Relaxed surfaces of Ni4GeSi3 (P21/m)

Miller indices refer to the conventional cell with roughly a = 5.3 Å, b = 3.3 Å, c = 11.4 Å, beta = 90.2°. A slab's termination, or an adsorbate's site, needn't be the most stable one. Unless it was free, the lattice is the bulk crystal's, which may come from another functional.

A (012) slab (6 Ge, 24 Ni and 18 Si atoms), relaxed in RPBE:
48
Lattice="5.2837 0 0 -0.0134 13.3371 0 0 0 21.8022" pbc="T T F"
Ge 4.377 12.414 6.909
Si 4.37 5.67 7.189
Si 3.56 9.07 7.192
Si 3.582 2.336 7.286
Ni 2.691 7.064 7.916
Ni 0.024 10.371 7.877
Ni 2.651 0.365 8.011
Ni 5.272 3.679 8.026
Ni 5.196 7.72 8.114
Ni 2.664 11.024 8.087
Ni 2.743 4.323 8.207
Ni 5.233 1.031 8.269
Si 1.652 9.036 8.834
Si 0.95 12.365 8.847
Si 1.674 2.363 8.936
Ge 0.995 5.739 8.924
Ge 4.263 10.883 9.911
Si 3.629 0.877 10
Si 4.279 4.224 10.016
Si 3.635 7.542 9.95
Ni 0.061 8.869 10.694
Ni 2.555 12.271 10.741
Ni 0.021 2.232 10.756
Ni 2.654 5.616 10.827
Ni 2.617 9.451 10.975
Ni 5.25 12.836 11.046
Ni 2.715 2.797 11.061
Ni 5.209 6.198 11.108
Si 1.654 0.854 11.803
Si 0.991 10.843 11.786
Ge 1.007 4.185 11.891
Si 1.635 7.525 11.852
Ge 4.275 9.329 12.878
Si 3.596 12.705 12.866
Si 4.32 2.702 12.956
Si 3.619 6.032 12.969
Ni 0.051 0.699 13.533
Ni 2.527 10.744 13.595
Ni 2.606 4.044 13.715
Ni 0.075 7.348 13.688
Ni 2.632 1.365 13.791
Ni -0.002 11.388 13.776
Ni 5.247 4.697 13.925
Ni 2.579 8.004 13.886
Si 1.688 12.732 14.516
Si 1.71 5.997 14.61
Si 0.901 9.398 14.614
Ge 0.893 2.654 14.893

A (012) slab with H added as an adsorbate (6 Ge, 1 H, 24 Ni and 18 Si atoms), relaxed in RPBE with the first 28 atoms held:
49
Lattice="5.2837 0 0 -0.0134 13.3371 0 0 0 21.8022" pbc="T T F"
Ge 4.377 12.414 5.659
Si 4.37 5.67 5.939
Si 3.56 9.07 5.942
Si 3.582 2.336 6.036
Ni 0.024 10.371 6.627
Ni 2.691 7.064 6.666
Ni 2.651 0.365 6.761
Ni 5.272 3.679 6.776
Ni 2.664 11.024 6.837
Ni 5.196 7.72 6.864
Ni 5.233 1.031 7.019
Ni 2.743 4.323 6.957
Si 1.652 9.036 7.584
Si 0.95 12.365 7.597
Si 1.674 2.363 7.686
Ge 0.995 5.739 7.674
Si 3.629 0.877 8.75
Si 3.635 7.542 8.7
Ge 4.263 10.883 8.661
Si 4.279 4.224 8.766
Ni 0.061 8.869 9.444
Ni 0.021 2.232 9.506
Ni 2.555 12.271 9.491
Ni 2.654 5.616 9.577
Ni 2.617 9.451 9.725
Ni 2.715 2.797 9.811
Ni 5.25 12.836 9.796
Ni 5.209 6.198 9.858
Si 1.648 0.852 10.53
Si 0.981 10.843 10.512
Ge 1.007 4.187 10.64
Si 1.633 7.525 10.602
Ge 4.289 9.33 11.633
Si 4.339 2.695 11.705
Si 3.627 6.032 11.722
Si 3.587 12.727 11.658
Ni 0.083 0.696 12.311
Ni 2.531 10.746 12.279
Ni 0.079 7.351 12.447
Ni 2.628 1.38 12.492
Ni 2.614 4.043 12.453
Ni 0.007 11.395 12.5
Ni 2.579 8.005 12.631
Ni 5.25 4.692 12.678
Si 0.926 9.438 13.348
Si 1.713 5.995 13.352
Si 1.686 12.704 13.367
Ge 0.899 2.638 13.622
H 2.082 12.711 14.821

A (012) slab with H added as an adsorbate (6 Ge, 1 H, 24 Ni and 18 Si atoms), relaxed in RPBE with the first 28 atoms held:
49
Lattice="5.2837 0 0 -0.0134 13.3371 0 0 0 21.8022" pbc="T T F"
Ge 4.377 12.414 5.659
Si 4.37 5.67 5.939
Si 3.56 9.07 5.942
Si 3.582 2.336 6.036
Ni 0.024 10.371 6.627
Ni 2.691 7.064 6.666
Ni 2.651 0.365 6.761
Ni 5.272 3.679 6.776
Ni 2.664 11.024 6.837
Ni 5.196 7.72 6.864
Ni 5.233 1.031 7.019
Ni 2.743 4.323 6.957
Si 1.652 9.036 7.584
Si 0.95 12.365 7.597
Si 1.674 2.363 7.686
Ge 0.995 5.739 7.674
Si 3.629 0.877 8.75
Si 3.635 7.542 8.7
Ge 4.263 10.883 8.661
Si 4.279 4.224 8.766
Ni 0.061 8.869 9.444
Ni 0.021 2.232 9.506
Ni 2.555 12.271 9.491
Ni 2.654 5.616 9.577
Ni 2.617 9.451 9.725
Ni 2.715 2.797 9.811
Ni 5.25 12.836 9.796
Ni 5.209 6.198 9.858
Si 1.663 0.847 10.535
Si 0.994 10.843 10.539
Ge 1.01 4.194 10.616
Si 1.633 7.528 10.607
Ge 4.266 9.326 11.631
Si 3.584 12.701 11.616
Si 4.309 2.718 11.726
Si 3.592 6.029 11.731
Ni 0.042 0.701 12.252
Ni 0.064 7.344 12.435
Ni 2.52 10.745 12.356
Ni 2.64 1.351 12.53
Ni 2.584 4.046 12.512
Ni -0.005 11.39 12.526
Ni 5.245 4.71 12.645
Ni 2.572 8.002 12.643
Si 1.672 12.746 13.265
Si 1.697 5.997 13.377
Si 0.891 9.393 13.363
Ge 0.928 2.619 13.574
H 0.439 2.564 15.051
